Relaxed crystal structures

CdS2 (Pnnm), relaxed in r2SCAN+rVV10:
{"group": "Pnnm", "cell": {"a": 5.058, "b": 6.314, "c": 4.037}, "sites": [["Cd", "2a", 0, 0, 0], ["S", "4g", 0.1669, 0.4036, 0]]}

CdS2 (Pbca), relaxed in r2SCAN+rVV10:
{"group": "Pbca", "cell": {"a": 6.311, "b": 6.342, "c": 12.712}, "sites": [["Cd", "8c", 0.0063, 0.1959, 0.1282], ["S", "8c", 0.094, 0.7894, 0.0795], ["S", "8c", 0.9027, 0.5953, 0.1711]]}

CdS2 (P21/c), relaxed in r2SCAN+rVV10:
{"group": "P2_1/c", "cell": {"a": 10.294, "b": 6.311, "c": 6.332, "beta": 112.42}, "sites": [["Cd", "2a", 0, 0, 0], ["Cd", "4e", 0.3304, 0.9958, 0.6972], ["S", "4e", 0.063, 0.9049, 0.6342], ["S", "4e", 0.2701, 0.0967, 0.2613], ["S", "4e", 0.3929, 0.9055, 0.1435]]}

CdS2 (P-421m), relaxed in r2SCAN+rVV10:
{"group": "P-42_1m", "cell": {"a": 5.621, "c": 4.087}, "sites": [["Cd", "2a", 0, 0, 0], ["S", "4e", 0.1314, 0.6314, 0.3276]]}
